Relaxed structures: Ge4Sb2S7

A uniaxial stress strained Ge4Sb2S7 along [1-100]. Positive strain is tensile. Indices refer to the conventional cell of the ordered crystal (R-3m). The atoms and the rest of the lattice relaxed, so that the only stress is the imposed one.

Ge4Sb2S7 (R-3m), -1% uniaxial strain along [1-100], relaxed in r2SCAN+rVV10 (VASP):
{"group": "C2/m", "cell": {"a": 6.573, "b": 3.843, "c": 21.934, "beta": 96.03}, "sites": [["Ge", "4i", 0.0694, 0, 0.2132], ["Ge", "4i", 0.1895, 0.5, 0.071], ["S", "2a", 0, 0, 0], ["S", "4i", 0.1192, 0.5, 0.8589], ["S", "4i", 0.1447, 0, 0.4342], ["S", "4i", 0.2386, 0, 0.7176], ["Sb", "4i", 0.0456, 0.5, 0.6322]]}

Ge4Sb2S7 (R-3m), -2% uniaxial strain along [1-100], relaxed in r2SCAN+rVV10 (VASP):
{"group": "C2/m", "cell": {"a": 6.506, "b": 3.852, "c": 22.005, "beta": 96.26}, "sites": [["Ge", "4i", 0.0697, 0, 0.2132], ["Ge", "4i", 0.1897, 0.5, 0.071], ["S", "2a", 0, 0, 0], ["S", "4i", 0.1188, 0.5, 0.8589], ["S", "4i", 0.1447, 0, 0.4342], ["S", "4i", 0.2381, 0, 0.7177], ["Sb", "4i", 0.0463, 0.5, 0.6323]]}

Ge4Sb2S7 (R-3m), -2% uniaxial strain along [1-100], relaxed in rev-vdW-DF2 (VASP):
{"group": "C2/m", "cell": {"a": 6.551, "b": 3.878, "c": 22.027, "beta": 96.28}, "sites": [["Ge", "4i", 0.0714, 0, 0.2149], ["Ge", "4i", 0.1905, 0.5, 0.0716], ["S", "2a", 0, 0, 0], ["S", "4i", 0.1185, 0.5, 0.8576], ["S", "4i", 0.1456, 0, 0.4373], ["S", "4i", 0.2374, 0, 0.7153], ["Sb", "4i", 0.0446, 0.5, 0.6298]]}

Ge4Sb2S7 (R-3m), -3% uniaxial strain along [1-100], relaxed in r2SCAN+rVV10 (VASP):
{"group": "C2/m", "cell": {"a": 6.44, "b": 3.862, "c": 22.086, "beta": 96.53}, "sites": [["Ge", "4i", 0.0703, 0, 0.2132], ["Ge", "4i", 0.1899, 0.5, 0.071], ["S", "2a", 0, 0, 0], ["S", "4i", 0.1184, 0.5, 0.8589], ["S", "4i", 0.1453, 0, 0.4343], ["S", "4i", 0.2373, 0, 0.7178], ["Sb", "4i", 0.0463, 0.5, 0.6323]]}

Ge4Sb2S7 (R-3m), -3% uniaxial strain along [1-100], relaxed in rev-vdW-DF2 (VASP):
{"group": "C2/m", "cell": {"a": 6.485, "b": 3.888, "c": 22.11, "beta": 96.53}, "sites": [["Ge", "4i", 0.0718, 0, 0.2148], ["Ge", "4i", 0.1906, 0.5, 0.0715], ["S", "2a", 0, 0, 0], ["S", "4i", 0.1182, 0.5, 0.8577], ["S", "4i", 0.1459, 0, 0.4372], ["S", "4i", 0.2368, 0, 0.7155], ["Sb", "4i", 0.0448, 0.5, 0.63]]}

Ge4Sb2S7 (R-3m), -3% uniaxial strain along [1-100], other dimensions held, relaxed in r2SCAN+rVV10 (VASP):
{"group": "C2/m", "cell": {"a": 6.44, "b": 3.833, "c": 21.847, "beta": 95.64}, "sites": [["Ge", "4i", 0.067, 0, 0.214], ["Ge", "4i", 0.1893, 0.5, 0.0713], ["S", "2a", 0, 0, 0], ["S", "4i", 0.1215, 0.5, 0.8583], ["S", "4i", 0.1348, 0, 0.4367], ["S", "4i", 0.2437, 0, 0.7165], ["Sb", "4i", 0.0541, 0.5, 0.6306]]}

Ge4Sb2S7 (R-3m), -3% uniaxial strain along [1-100], other dimensions held, relaxed in rev-vdW-DF2 (VASP):
{"group": "C2/m", "cell": {"a": 6.484, "b": 3.86, "c": 21.863, "beta": 95.67}, "sites": [["Ge", "4i", 0.0684, 0, 0.2157], ["Ge", "4i", 0.1895, 0.5, 0.0719], ["S", "2a", 0, 0, 0], ["S", "4i", 0.1207, 0.5, 0.857], ["S", "4i", 0.1374, 0, 0.4397], ["S", "4i", 0.2419, 0, 0.7142], ["Sb", "4i", 0.051, 0.5, 0.6282]]}
